Relaxed point defects in MgZn2S3 (Cmc21)

Each is one defect in a periodic cell, named by the atoms that it adds and removes. Nearby atoms may have rearranged, and its site needn't be the most stable one. Unless it was free, the lattice is the bulk crystal's, which may come from another functional.

One interstitial H atom (HMg12S36Zn24, charge +1), loosely relaxed in r2SCAN:
73
Lattice="-11.6438 0 0 -5.8219 10.0842 0 0 0 -12.6345" pbc="T T T"
S -5.813 2.171 -11.906
S -9.606 2.296 -11.89
S -11.64 5.529 -11.935
S -5.813 8.884 -11.937
S -2.002 2.284 -11.829
S -7.824 5.639 -11.824
S -3.805 5.643 -11.82
S -13.65 9.009 -11.846
S -9.635 8.999 -11.831
Zn -9.067 2.586 -9.729
Mg -5.766 2.214 -9.463
Zn -2.122 2.31 -9.526
Mg -11.667 5.587 -9.507
Zn -7.773 5.65 -9.488
Zn -3.857 5.617 -9.484
Mg -5.837 8.769 -9.523
Zn -13.605 8.957 -9.526
Zn -9.71 8.953 -9.507
H -10.836 1.634 -8.987
S -5.828 4.557 -8.766
S -11.661 7.91 -8.764
S -7.794 1.072 -8.663
S -13.652 4.44 -8.659
S -9.643 4.474 -8.657
S -15.442 7.805 -8.66
S -11.967 0.991 -8.61
S -3.833 1.042 -8.639
S -7.866 7.798 -8.643
Zn -7.77 1.118 -6.289
Zn -3.868 1.098 -6.289
Zn -13.603 4.467 -6.308
Zn -9.673 4.462 -6.281
Mg -5.812 4.513 -6.313
Zn -15.493 7.825 -6.311
Zn -7.795 7.817 -6.294
Mg -11.643 7.865 -6.315
Mg -11.683 1.1 -6.103
S -5.82 2.178 -5.6
S -11.638 5.523 -5.618
S -5.823 8.835 -5.56
S -9.643 2.267 -5.518
S -2.041 2.29 -5.474
S -7.825 5.627 -5.506
S -3.805 5.639 -5.509
S -13.649 9.009 -5.525
S -9.639 8.995 -5.497
Mg -5.809 2.23 -3.156
Zn -9.677 2.256 -3.161
Mg -11.65 5.585 -3.171
Zn -7.778 5.614 -3.165
Zn -3.86 5.614 -3.168
Zn -13.606 8.975 -3.182
Zn -9.69 8.973 -3.155
Zn -1.98 2.259 -3.132
Mg -5.823 8.917 -3.117
S -11.652 7.917 -2.454
S -7.821 1.084 -2.378
S -11.642 1.193 -2.449
S -13.651 4.448 -2.351
S -9.639 4.448 -2.376
S -5.819 4.563 -2.44
S -15.445 7.8 -2.356
S -3.82 1.076 -2.338
S -7.842 7.797 -2.343
Zn -7.732 1.094 -0.058
Zn -9.679 4.519 -0.056
Mg -11.655 1.132 -0.009
Zn -3.857 1.102 -0.007
Zn -13.604 4.48 -0.023
Mg -5.809 4.509 -0.002
Zn -15.487 7.82 -0.029
Zn -7.79 7.827 -0.015
Mg -11.643 7.868 -0.017

One interstitial H atom (HMg12S36Zn24, charge -1), loosely relaxed in r2SCAN:
73
Lattice="-11.6438 0 0 -5.8219 10.0842 0 0 0 -12.6345" pbc="T T T"
Zn -7.735 1.088 -12.631
Zn -3.839 1.108 -12.63
Mg -11.623 1.174 -12.621
Zn -13.557 4.464 -12.617
Mg -5.795 4.498 -12.588
Zn -15.455 7.837 -12.615
Zn -7.755 7.832 -12.616
S -11.608 5.615 -12.054
S -5.794 2.157 -11.906
S -9.578 2.276 -11.903
S -5.787 8.9 -11.921
S -2.012 2.269 -11.821
S -7.811 5.64 -11.814
S -3.78 5.643 -11.81
S -13.616 9.002 -11.804
S -9.601 9.008 -11.809
H -11.61 3.529 -10.268
Zn -10.336 2.665 -9.721
Mg -11.623 5.308 -9.594
Zn -1.958 2.248 -9.454
Zn -7.741 5.617 -9.461
Zn -3.857 5.604 -9.456
Zn -9.713 8.918 -9.452
Mg -5.781 8.92 -9.471
Mg -5.891 2.163 -9.442
Zn -13.542 8.983 -9.425
S -5.803 4.529 -8.755
S -11.636 7.755 -8.815
S -3.849 1.044 -8.678
S -11.714 1.1 -8.668
S -7.895 1.066 -8.704
S -15.436 7.783 -8.654
S -7.796 7.808 -8.663
S -13.71 4.426 -8.594
S -9.528 4.511 -8.54
Zn -7.758 1.077 -6.424
Mg -11.62 7.802 -6.372
Mg -11.615 1.127 -6.257
Zn -3.852 1.093 -6.349
Zn -13.599 4.455 -6.28
Mg -5.803 4.48 -6.316
Zn -15.481 7.822 -6.319
Zn -7.74 7.825 -6.326
Zn -9.649 4.459 -6.241
S -5.813 2.144 -5.598
S -5.793 8.869 -5.555
S -9.593 2.252 -5.479
S -2.004 2.252 -5.484
S -11.634 5.499 -5.543
S -7.78 5.646 -5.474
S -3.812 5.634 -5.479
S -13.609 8.978 -5.534
S -9.621 8.976 -5.536
Zn -9.652 2.243 -3.151
Mg -5.805 2.213 -3.158
Zn -1.961 2.249 -3.15
Zn -13.583 8.973 -3.203
Zn -9.656 8.973 -3.199
Mg -11.63 5.583 -3.103
Zn -7.734 5.622 -3.146
Zn -3.85 5.616 -3.145
Mg -5.792 8.933 -3.117
S -11.619 7.941 -2.47
S -7.799 1.063 -2.35
S -11.632 1.196 -2.437
S -9.595 4.448 -2.377
S -5.794 4.545 -2.404
S -3.804 1.066 -2.348
S -13.649 4.435 -2.336
S -15.42 7.803 -2.33
S -7.812 7.809 -2.331
Zn -9.667 4.469 -0.039
Mg -11.613 7.937 -0.03

One interstitial H atom (HMg24S72Zn48, atomic moments summing to 0.6 μB), relaxed in r2SCAN:
145
Lattice="11.6438 6.7228 -6.3172 11.6438 -6.7228 6.3172 0 -13.4456 -6.3172" pbc="T T T"
H 11.959 -3.388 -10.228
Mg 11.637 -7.9 -9.475
Zn 7.778 -7.833 -9.477
Zn 15.485 -7.804 -9.487
Zn 9.686 -4.484 -9.469
Zn 13.508 -4.417 -9.513
Mg 11.655 -1.187 -9.485
S 5.815 -8.894 -8.759
S 17.449 -8.871 -8.76
S 11.641 1.172 -8.769
S 9.625 -9.01 -8.66
S 13.651 -9.01 -8.666
S 7.817 -5.644 -8.665
S 11.623 -5.584 -8.721
S 15.401 -5.611 -8.693
S 9.624 -2.286 -8.654
S 13.698 -2.247 -8.619
Zn 15.479 -5.6 -6.356
Zn 3.885 -12.36 -6.341
Zn 7.78 -12.337 -6.32
Mg 11.643 -12.3 -6.31
Zn 15.503 -12.335 -6.321
Zn 19.419 -12.337 -6.321
Zn 9.685 -8.976 -6.318
Zn 13.601 -8.973 -6.321
Mg 5.822 -8.946 -6.314
Mg 17.458 -8.931 -6.314
Zn 7.776 -5.616 -6.322
Mg 11.637 -5.587 -6.281
Zn 9.682 -2.254 -6.314
Zn 13.617 -2.246 -6.281
Mg 11.64 1.135 -6.324
S 5.821 -11.284 -5.599
S 17.461 -11.272 -5.605
S 2.028 -11.182 -5.551
S 11.642 -7.926 -5.586
S 5.819 -4.554 -5.599
S 17.447 -4.559 -5.612
S 11.644 -1.197 -5.589
S 11.643 5.53 -5.6
S 9.632 -11.168 -5.507
S 13.651 -11.164 -5.506
S 21.276 -11.171 -5.504
S 3.816 -7.807 -5.5
S 7.829 -7.807 -5.507
S 15.448 -7.789 -5.515
S 19.47 -7.802 -5.507
S 9.627 -4.446 -5.498
S 13.642 -4.439 -5.497
S 7.827 -1.08 -5.505
S 15.47 -1.077 -5.493
S 9.636 2.277 -5.503
S 13.646 2.274 -5.509
Zn 7.776 -14.551 -3.161
Mg 11.635 -14.589 -3.155
Zn 15.501 -14.553 -3.164
Mg 5.792 -11.235 -3.153
Zn 9.671 -11.191 -3.166
Zn 13.601 -11.194 -3.162
Mg 17.456 -11.227 -3.159
Zn 3.895 -7.82 -3.158
Zn 7.788 -7.834 -3.164
Zn 15.495 -7.826 -3.169
Zn 19.423 -7.832 -3.162
Zn 1.957 -4.479 -3.159
Mg 5.826 -4.501 -3.156
Zn 9.681 -4.474 -3.158
Zn 13.603 -4.472 -3.157
Mg 17.459 -4.511 -3.165
Zn 21.327 -4.476 -3.158
Zn 3.857 -1.115 -3.162
Zn 7.783 -1.112 -3.162
Zn 15.512 -1.109 -3.153
Zn 19.426 -1.111 -3.163
Mg 5.825 2.215 -3.158
Zn 9.68 2.248 -3.158
Zn 13.607 2.248 -3.164
Mg 11.642 -7.875 -3.144
Mg 11.64 -1.143 -3.146
Mg 17.46 2.231 -3.149
S 13.649 -15.725 -2.355
S 7.814 -12.361 -2.352
S 11.634 -12.249 -2.448
S 5.835 -8.897 -2.441
S 17.456 -8.889 -2.448
S 11.641 -5.534 -2.439
S 5.821 -2.168 -2.438
S 17.468 -2.176 -2.444
S 3.817 1.078 -2.361
S 11.644 1.194 -2.437
S 9.626 -15.726 -2.349
S 15.451 -12.365 -2.346
S 9.634 -9.004 -2.345
S 13.651 -9.006 -2.346
S 3.822 -5.632 -2.343
S 7.828 -5.646 -2.346
S 15.454 -5.64 -2.346
S 19.467 -5.642 -2.35
S 2.004 -2.286 -2.347
S 9.634 -2.283 -2.344
S 13.653 -2.279 -2.347
S 21.279 -2.282 -2.346
S 7.828 1.076 -2.346
S 15.458 1.083 -2.345
S 19.466 1.081 -2.349
Mg 11.639 -19.027 -0.011
Zn 9.681 -15.699 -0.004
Zn 13.607 -15.695 -0.015
Zn 7.771 -12.335 -0.007
Mg 11.637 -12.286 -0.002
Zn 15.505 -12.337 -0.002
Zn 9.68 -8.975 -0.003
Zn 13.603 -8.974 -0.002
Mg 5.824 -8.944 0.002
Mg 17.464 -8.94 -0.002
Zn 3.863 -5.611 0
Zn 7.777 -5.615 -0.004
Mg 11.642 -5.581 0.007
Zn 15.507 -5.615 -0.003
Zn 19.421 -5.611 -0.005
Zn 1.955 -2.256 -0.004
Zn 9.681 -2.253 -0.002
Zn 13.602 -2.251 -0.003
Zn 21.327 -2.254 -0.002
Mg 5.825 -2.222 0.005
Mg 17.467 -2.22 0.001
S 11.645 -14.628 0.693
S 11.641 -7.919 0.714
S 5.823 -4.554 0.723
S 17.464 -4.555 0.718
S 11.641 -1.194 0.716
S 9.623 -11.164 0.813
S 13.651 -11.165 0.81
S 7.828 -7.805 0.811
S 15.457 -7.805 0.813
S 9.632 -4.445 0.81
S 13.652 -4.444 0.808
S 3.813 -1.09 0.805
S 7.828 -1.081 0.811
S 15.46 -1.081 0.809
S 19.472 -1.083 0.811
Mg 11.641 -7.873 3.159
Zn 9.675 -4.471 3.153
Zn 13.606 -4.471 3.152
S 11.639 -5.532 3.864

One interstitial Li atom (LiMg24S72Zn48, charge +1), relaxed in r2SCAN:
145
Lattice="11.6438 6.7228 -6.3172 11.6438 -6.7228 6.3172 0 -13.4456 -6.3172" pbc="T T T"
Mg 11.646 -7.863 -9.463
Zn 7.779 -7.83 -9.474
Zn 15.508 -7.845 -9.49
Zn 9.684 -4.474 -9.485
Zn 13.627 -4.517 -9.484
Mg 11.81 -1.245 -9.349
S 5.814 -8.886 -8.76
S 17.473 -8.893 -8.756
S 11.645 -5.516 -8.753
S 11.607 1.155 -8.806
S 9.633 -9.001 -8.674
S 13.656 -9.005 -8.671
S 15.475 -5.662 -8.663
S 7.836 -5.632 -8.662
S 9.645 -2.238 -8.716
S 13.776 -2.347 -8.616
Zn 3.864 -12.333 -6.327
Zn 7.782 -12.338 -6.338
Mg 11.642 -12.301 -6.336
Zn 15.501 -12.339 -6.326
Zn 19.418 -12.337 -6.325
Zn 9.683 -8.98 -6.333
Zn 13.599 -8.98 -6.331
Mg 17.439 -8.955 -6.322
Mg 5.82 -8.939 -6.316
Zn 7.787 -5.617 -6.319
Mg 11.643 -5.58 -6.306
Zn 15.499 -5.623 -6.327
Zn 9.688 -2.251 -6.34
Zn 13.635 -2.265 -6.273
Mg 11.646 1.147 -6.325
S 5.823 -11.277 -5.609
S 17.465 -11.277 -5.598
S 11.641 -7.919 -5.607
S 5.827 -4.565 -5.59
S 17.457 -4.548 -5.596
S 11.652 -1.193 -5.631
S 11.65 5.535 -5.592
S 2.002 -11.153 -5.505
S 9.634 -11.17 -5.517
S 13.649 -11.168 -5.517
S 21.281 -11.168 -5.507
S 3.806 -7.799 -5.501
S 7.834 -7.806 -5.514
S 15.455 -7.809 -5.505
S 19.475 -7.799 -5.482
S 13.657 -4.458 -5.497
S 9.636 -4.433 -5.52
S 7.839 -1.082 -5.529
S 15.471 -1.072 -5.492
S 9.636 2.278 -5.528
S 13.649 2.277 -5.515
Li 21.335 -6.695 -4.373
Zn 7.779 -14.56 -3.181
Mg 11.646 -14.593 -3.187
Zn 15.495 -14.556 -3.161
Mg 17.455 -11.264 -3.157
Mg 5.818 -11.226 -3.171
Zn 9.679 -11.188 -3.185
Zn 13.612 -11.188 -3.184
Mg 11.639 -7.864 -3.164
Zn 3.914 -7.821 -3.165
Zn 7.799 -7.827 -3.174
Zn 15.465 -7.819 -3.167
Zn 1.96 -4.474 -3.17
Zn 9.682 -4.467 -3.173
Zn 13.6 -4.477 -3.153
Zn 3.854 -1.105 -3.157
Zn 7.782 -1.108 -3.177
Mg 11.647 -1.147 -3.171
Zn 19.406 -1.079 -3.168
Mg 5.819 2.219 -3.16
Zn 13.603 2.248 -3.169
Mg 17.46 2.219 -3.166
Zn 9.679 2.253 -3.175
Zn 19.299 -7.901 -3.085
Mg 5.823 -4.511 -3.145
Mg 17.452 -4.496 -3.149
Zn 21.326 -4.333 -3.094
Zn 15.507 -1.106 -3.15
S 11.644 -12.255 -2.475
S 5.818 -2.168 -2.456
S 11.64 1.191 -2.465
S 9.64 -15.718 -2.357
S 7.83 -12.365 -2.364
S 5.85 -8.893 -2.441
S 17.397 -8.929 -2.407
S 19.495 -5.65 -2.388
S 7.837 -5.645 -2.351
S 11.638 -5.532 -2.44
S 9.634 -2.276 -2.371
S 13.654 -2.283 -2.355
S 17.473 -2.166 -2.432
S 7.828 1.082 -2.365
S 13.636 -15.714 -2.324
S 15.446 -12.368 -2.343
S 9.64 -9.011 -2.344
S 13.638 -9.006 -2.348
S 3.802 -5.643 -2.345
S 15.458 -5.641 -2.338
S 2.002 -2.292 -2.346
S 21.283 -2.205 -2.321
S 3.805 1.089 -2.348
S 15.459 1.085 -2.348
S 19.469 1.096 -2.345
Zn 7.729 -12.308 -0.055
Mg 11.714 -12.261 -0.064
Mg 11.65 -19.028 0.003
Zn 9.683 -15.745 -0.043
Zn 13.604 -15.689 0.011
Zn 15.519 -12.335 -0.006
Zn 9.689 -8.956 -0.014
Zn 13.606 -8.959 -0.011
Mg 5.822 -8.929 0.001
Mg 17.453 -8.948 0.049
Zn 3.865 -5.608 -0.002
Zn 7.787 -5.614 -0.011
Mg 11.642 -5.573 0.004
Zn 15.506 -5.607 0.006
Zn 19.428 -5.615 -0.01
Zn 1.96 -2.255 -0.002
Zn 9.68 -2.252 -0.028
Zn 13.599 -2.252 -0.014
Mg 5.823 -2.213 -0.01
Mg 17.459 -2.211 0.015
Zn 21.327 -2.235 0.033
S 11.641 -7.919 0.722
S 5.826 -4.552 0.707
S 17.475 -4.554 0.705
S 11.637 -1.193 0.699
S 11.597 -14.595 0.792
S 9.647 -11.202 0.827
S 13.673 -11.151 0.811
S 7.838 -7.813 0.81
S 15.448 -7.797 0.817
S 9.634 -4.437 0.807
S 13.652 -4.438 0.814
S 3.813 -1.08 0.803
S 7.832 -1.081 0.803
S 15.447 -1.081 0.814
S 19.468 -1.072 0.816
Zn 9.679 -4.47 3.144
Mg 11.669 -7.839 3.161
Zn 13.603 -4.457 3.158
S 11.642 -5.514 3.881

One interstitial P atom (Mg12PS36Zn24, charge -3), loosely relaxed in r2SCAN:
73
Lattice="-11.6438 0 0 -5.8219 10.0842 0 0 0 -12.6345" pbc="T T T"
Mg -5.868 4.527 -12.613
Zn -15.515 7.855 -12.614
Mg -11.675 7.851 -12.601
Zn -7.831 7.859 -12.61
S -2.28 2.306 -12.323
S -5.85 8.931 -12.082
S -11.702 5.507 -12.029
S -5.899 2.198 -11.882
S -7.877 5.674 -11.804
S -3.855 5.679 -11.826
S -13.661 9.012 -11.808
S -9.693 9.029 -11.844
P -11.504 2.082 -10.508
Mg -11.609 4.567 -9.768
Mg -5.774 9.617 -9.599
Zn -3.848 5.716 -9.466
Zn -9.716 8.939 -9.461
Mg -5.774 2.243 -9.436
Zn -7.796 5.728 -9.43
Zn -13.538 8.925 -9.426
Zn -9.854 2.03 -8.968
Zn -1.605 2.031 -9.034
S -11.621 7.737 -8.908
S -5.815 4.611 -8.818
S -15.557 7.942 -8.758
S -7.695 7.965 -8.757
S -3.752 1.076 -8.692
S -7.756 1.052 -8.626
S -13.756 4.419 -8.607
S -9.5 4.434 -8.527
S -11.55 0.986 -7.606
Mg -11.626 7.804 -6.513
Zn -3.818 1.113 -6.366
Mg -5.82 4.557 -6.393
Zn -15.567 7.905 -6.426
Zn -7.697 7.933 -6.424
Zn -7.811 1.126 -6.286
Zn -13.624 4.47 -6.313
Zn -9.645 4.43 -6.225
S -5.793 2.217 -5.719
S -11.648 5.524 -5.652
S -7.789 5.722 -5.579
S -3.835 5.695 -5.573
S -13.618 8.951 -5.622
S -9.653 8.976 -5.602
S -2.131 2.349 -5.375
Mg -11.586 1.114 -5.276
S -5.802 8.677 -5.308
S -9.431 2.365 -5.19
Mg -5.839 2.281 -3.311
Mg -11.7 5.624 -3.253
Zn -7.75 5.723 -3.274
Zn -3.932 5.676 -3.256
Zn -13.556 8.885 -3.307
Zn -9.744 8.925 -3.277
Zn -2.16 2.315 -3.041
Mg -5.824 8.858 -2.915
S -11.73 1.198 -2.682
Zn -9.53 2.331 -2.691
S -7.628 0.927 -2.49
S -3.972 1.01 -2.484
S -13.714 4.554 -2.458
S -5.856 4.586 -2.453
S -9.644 4.691 -2.501
S -11.651 7.887 -2.441
S -15.388 7.802 -2.327
S -7.908 7.836 -2.322
S -9.506 2.322 -0.235
Zn -9.697 4.591 -0.153
Zn -7.669 1.028 -0.13
Zn -4.064 1.092 -0.142
Mg -11.751 1.272 -0.13
Zn -13.698 4.489 -0.112

One interstitial P atom (Mg12PS36Zn24, charge -1), loosely relaxed in r2SCAN:
73
Lattice="-11.6438 0 0 -5.8219 10.0842 0 0 0 -12.6345" pbc="T T T"
Mg -11.623 1.108 -12.301
S -5.808 8.756 -12.104
S -9.528 2.351 -11.996
S -5.81 2.176 -11.936
S -2.071 2.339 -11.947
S -11.639 5.549 -11.93
S -3.808 5.613 -11.851
S -7.824 5.633 -11.827
S -13.641 9.019 -11.824
S -9.637 9.023 -11.831
Zn -2.05 2.337 -9.551
Zn -9.633 2.368 -9.627
Mg -5.826 8.904 -9.615
Mg -5.846 2.219 -9.485
Mg -11.649 5.573 -9.476
Zn -7.789 5.639 -9.479
Zn -3.86 5.609 -9.508
Zn -13.651 8.994 -9.466
Zn -9.675 8.996 -9.479
P -11.658 1.364 -9.445
S -5.83 4.558 -8.796
S -11.656 7.936 -8.804
S -7.863 1.118 -8.702
S -3.839 1.109 -8.689
S -13.678 4.488 -8.677
S -9.617 4.497 -8.67
S -15.467 7.752 -8.716
S -7.838 7.802 -8.703
S -11.487 0.261 -7.684
Zn -7.846 1.136 -6.365
Zn -3.843 1.13 -6.356
Mg -5.826 4.518 -6.354
Zn -15.585 7.89 -6.367
Mg -11.65 7.895 -6.371
Zn -7.716 7.892 -6.351
Zn -13.604 4.48 -6.347
Zn -9.688 4.478 -6.338
S -5.837 2.175 -5.656
S -11.648 5.561 -5.641
S -7.836 5.655 -5.561
S -3.812 5.65 -5.562
S -13.673 9.016 -5.575
S -9.631 9.017 -5.557
Mg -11.647 1.04 -5.482
S -2.063 2.332 -5.446
S -9.584 2.353 -5.395
S -5.828 8.641 -5.203
Mg -5.825 2.249 -3.225
Mg -11.649 5.617 -3.208
Zn -7.787 5.631 -3.24
Zn -3.865 5.626 -3.24
Zn -13.599 8.991 -3.246
Zn -9.71 8.991 -3.226
Zn -9.655 2.296 -3.066
Zn -2 2.287 -3.106
Mg -5.823 8.875 -2.791
S -5.827 4.581 -2.478
S -11.655 7.942 -2.468
S -7.794 1.076 -2.39
S -3.851 1.083 -2.385
S -11.653 1.217 -2.409
S -13.648 4.492 -2.39
S -9.645 4.511 -2.383
S -15.359 7.771 -2.345
S -7.934 7.776 -2.342
Zn -7.729 1.102 -0.063
Zn -3.874 1.115 -0.053
Zn -13.591 4.505 -0.063
Zn -9.674 4.533 -0.06
Mg -5.825 4.508 -0.029
Zn -15.414 7.774 -0.03
Zn -7.849 7.787 -0.027
Mg -11.642 7.886 -0.01

One interstitial P atom (Mg12PS36Zn24, charge +1), relaxed in r2SCAN:
73
Lattice="-11.6438 0 0 -5.8219 10.0842 0 0 0 -12.6345" pbc="T T T"
Mg -11.64 7.784 -12.625
Zn -7.793 7.827 -12.632
Zn -15.628 8.012 -12.612
S -1.949 2.133 -11.954
S -11.291 5.453 -11.998
S -5.751 2.102 -11.908
S -5.914 9.031 -11.915
S -9.535 2.245 -11.823
S -7.718 5.646 -11.799
S -13.656 8.971 -11.846
S -9.66 8.95 -11.818
S -4.475 5.972 -11.479
P -14.027 5.687 -11.157
Zn -1.989 2.204 -9.652
Mg -11.57 5.65 -9.57
Mg -5.826 2.164 -9.469
Zn -9.673 2.254 -9.491
Zn -7.828 5.606 -9.464
Zn -13.595 8.934 -9.516
Zn -9.676 8.976 -9.488
Mg -5.865 9.038 -9.476
S -13.823 4.552 -9.272
Zn -4.281 5.813 -9.086
S -11.681 1.291 -8.763
S -7.843 1.046 -8.683
S -3.79 1.087 -8.696
S -9.676 4.441 -8.669
S -7.821 7.803 -8.682
S -11.638 7.927 -8.75
S -5.981 4.446 -8.589
S -15.504 7.96 -8.546
Zn -7.767 1.08 -6.354
Zn -3.865 1.086 -6.362
Zn -7.772 7.833 -6.352
Mg -11.62 1.155 -6.328
Zn -9.637 4.438 -6.346
Mg -11.64 7.887 -6.311
Mg -5.865 4.448 -6.167
Zn -15.507 7.923 -6.223
Zn -13.58 4.512 -5.767
S -5.809 2.103 -5.585
S -11.589 5.543 -5.588
S -5.85 8.915 -5.573
S -9.601 2.264 -5.538
S -2.012 2.268 -5.541
S -7.846 5.663 -5.497
S -3.847 5.679 -5.475
S -13.627 9.005 -5.46
S -9.618 8.997 -5.528
Mg -5.798 2.148 -3.156
Zn -9.617 2.222 -3.21
Zn -1.939 2.197 -3.179
Zn -7.747 5.615 -3.171
Zn -9.658 8.936 -3.19
Mg -11.537 5.574 -3.109
Zn -3.851 5.621 -3.092
Zn -13.586 8.948 -3.125
Mg -5.822 8.929 -3.137
S -11.593 1.2 -2.509
S -5.788 4.506 -2.468
S -3.782 1.037 -2.383
S -13.593 4.42 -2.401
S -9.544 4.389 -2.378
S -11.618 7.902 -2.434
S -7.803 1.048 -2.335
S -15.458 7.795 -2.295
S -7.814 7.78 -2.333
Zn -3.834 1.007 -0.059
Mg -11.528 1.191 -0.088
Zn -13.281 4.253 -0.122
Zn -9.412 4.388 -0.054
Mg -5.859 4.373 -0.053
Zn -7.717 1.061 0

One interstitial P atom (Mg12PS36Zn24, charge +3), relaxed in r2SCAN:
73
Lattice="-11.6438 0 0 -5.8219 10.0842 0 0 0 -12.6345" pbc="T T T"
Mg -11.676 7.938 -12.575
S -11.761 5.397 -12.047
S -3.901 5.674 -11.953
S -5.851 2.203 -11.909
S -5.853 8.891 -11.911
S -9.616 2.274 -11.848
S -1.83 2.499 -11.768
S -7.89 5.662 -11.836
S -13.687 9.007 -11.826
S -9.626 9.003 -11.796
P -12.142 3.801 -10.669
Zn -3.947 5.677 -9.65
Zn -9.672 2.25 -9.504
Mg -5.893 2.229 -9.471
Zn -7.755 5.636 -9.508
Zn -9.677 8.934 -9.454
Mg -5.81 8.879 -9.475
Zn -13.646 8.994 -9.499
Zn -2.015 2.004 -9.138
S -13.524 4.44 -9.115
S -5.783 4.565 -8.813
S -11.611 1.137 -8.74
S -7.868 1.072 -8.659
S -15.43 7.761 -8.691
S -7.835 7.797 -8.67
S -11.667 8.002 -8.711
S -3.931 1.039 -8.629
S -9.541 4.413 -8.631
Mg -11.536 5.677 -8.295
Mg -5.831 4.495 -6.367
Zn -15.489 7.853 -6.357
Mg -11.595 1.089 -6.287
Zn -7.793 1.106 -6.325
Zn -3.924 1.1 -6.276
Zn -9.5 4.38 -6.288
Zn -7.778 7.837 -6.341
Mg -11.651 8.089 -6.254
Zn -13.598 4.463 -5.752
S -11.598 5.591 -5.757
S -5.846 2.179 -5.618
S -1.997 2.225 -5.556
S -3.839 5.656 -5.568
S -5.813 8.852 -5.63
S -9.634 2.257 -5.484
S -7.788 5.666 -5.509
S -13.697 9.03 -5.474
S -9.59 9.026 -5.462
Zn -9.671 2.23 -3.157
Mg -5.847 2.225 -3.188
Zn -1.937 2.182 -3.192
Mg -11.58 5.636 -3.206
Zn -7.775 5.627 -3.181
Zn -3.955 5.671 -3.223
Mg -5.829 8.923 -3.196
Zn -13.618 8.98 -3.142
Zn -9.68 8.957 -3.133
S -13.656 4.457 -2.599
S -11.641 1.177 -2.47
S -5.834 4.552 -2.482
S -3.818 1.092 -2.357
S -9.636 4.441 -2.412
S -15.466 7.814 -2.372
S -7.83 7.802 -2.358
S -11.648 7.913 -2.389
S -7.823 1.077 -2.345
Zn -13.849 4.603 -0.36
Zn -4.199 0.933 -0.127
Mg -11.576 1.089 -0.06
Zn -9.599 4.416 -0.113
Mg -5.916 4.523 -0.063
Zn -15.546 7.892 -0.058
Zn -7.778 1.092 -0.032
Zn -7.776 7.83 -0.049

One interstitial P atom (Mg12PS36Zn24, charge -2, atomic moments summing to 0.6 μB), loosely relaxed in r2SCAN:
73
Lattice="-11.6438 0 0 -5.8219 10.0842 0 0 0 -12.6345" pbc="T T T"
Mg -5.89 4.528 -12.616
Zn -7.862 7.828 -12.617
Zn -15.528 7.855 -12.626
Mg -11.705 7.854 -12.604
S -2.307 2.285 -12.041
S -11.716 5.503 -12.02
S -5.883 8.889 -12.037
S -5.943 2.193 -11.903
S -9.713 9.016 -11.852
S -7.906 5.648 -11.801
S -3.871 5.673 -11.846
S -13.688 9.019 -11.801
P -11.243 2.121 -10.481
Mg -11.526 4.715 -9.714
Mg -5.734 9.453 -9.58
Mg -5.758 2.241 -9.461
Zn -3.845 5.713 -9.499
Zn -9.708 8.924 -9.478
Zn -1.717 2.185 -9.42
Zn -7.758 5.71 -9.432
Zn -13.513 8.894 -9.431
Zn -9.683 2.09 -8.879
S -11.599 7.703 -8.896
S -5.787 4.598 -8.806
S -7.697 7.939 -8.753
S -3.732 1.074 -8.741
S -13.718 4.446 -8.669
S -15.516 7.914 -8.729
S -7.685 1.01 -8.579
S -9.451 4.451 -8.46
S -11.618 1.063 -7.838
Mg -11.614 7.809 -6.49
Zn -3.814 1.117 -6.413
Zn -13.607 4.478 -6.362
Mg -5.803 4.553 -6.375
Zn -15.531 7.882 -6.394
Zn -7.721 7.922 -6.423
Zn -7.764 1.119 -6.234
Zn -9.636 4.475 -6.162
S -5.767 2.216 -5.682
S -11.657 5.528 -5.624
S -13.604 8.952 -5.59
S -9.648 8.999 -5.597
Mg -11.603 1.146 -5.456
S -7.763 5.734 -5.548
S -3.808 5.682 -5.55
S -2.115 2.353 -5.434
S -5.797 8.757 -5.409
S -9.469 2.348 -5.238
Mg -5.849 2.275 -3.268
Zn -13.573 8.915 -3.273
Zn -9.743 8.948 -3.265
Mg -11.716 5.618 -3.214
Zn -7.749 5.718 -3.243
Zn -3.911 5.656 -3.218
Zn -2.158 2.309 -3.134
Mg -5.835 8.859 -3.01
Zn -9.621 2.306 -2.753
S -11.772 1.184 -2.664
S -7.698 0.976 -2.455
S -9.645 4.649 -2.504
S -3.946 1.039 -2.437
S -13.713 4.496 -2.397
S -5.853 4.587 -2.445
S -11.659 7.905 -2.437
S -15.413 7.809 -2.335
S -7.904 7.843 -2.328
Zn -9.722 4.589 -0.166
Zn -7.76 1.05 -0.098
Zn -4.069 1.095 -0.113
Mg -11.85 1.178 -0.101
S -9.647 2.306 -0.149
Zn -13.705 4.449 -0.06
